Relaxed structures: Pnma BaCl2(100) on P42/mnm SnO2(100)

1 cell of BaCl2(100) on 3 of SnO2(100), with [010] along [010]; the film is strained by +2.0% and +0.9% in the plane and −1.6% along its normal. The learned potential PET-MAD placed the film on the substrate, for up to three pairs of terminations. DFT then relaxed up to 6 Å on each side of the interface, with the rest of the substrate held and the rest of the film rigid, and the same atoms of each slab alone.

The strained slab of Pnma BaCl2(100) alone (10 Ba and 20 Cl atoms), relaxed in r2SCAN+rVV10:
30
Lattice="0 4.7519 0 -9.6145 0 0 0 0 32" pbc="T T F"
Cl -2.822 1.783 6.914
Cl -6.636 1.781 7.237
Ba -4.618 4.159 8.107
Ba -9.52 1.782 8.38
Cl -1.598 4.157 9.128
Cl -7.525 4.156 9.911
Cl -4.229 1.78 10.421
Cl -0.366 1.779 11.399
Ba -6.995 1.781 12.137
Ba -2.189 4.155 12.162
Cl -5.179 4.154 12.941
Cl -9.008 4.152 13.851
Cl -2.692 1.767 14.296
Cl -6.525 1.775 15.207
Ba -9.515 1.766 15.986
Ba -4.708 4.144 16.011
Cl -1.718 4.148 16.792
Cl -7.499 4.147 17.702
Cl -4.206 1.78 18.147
Cl -0.372 1.775 19.057
Ba -6.995 1.781 19.838
Ba -2.189 4.155 19.863
Cl -5.164 4.157 20.608
Cl -9.04 4.155 21.58
Cl -2.694 1.778 22.101
Cl -6.399 1.778 22.88
Ba -4.696 4.154 23.629
Ba -9.427 1.781 23.894
Cl -1.82 4.155 24.814
Cl -7.637 4.159 25.111
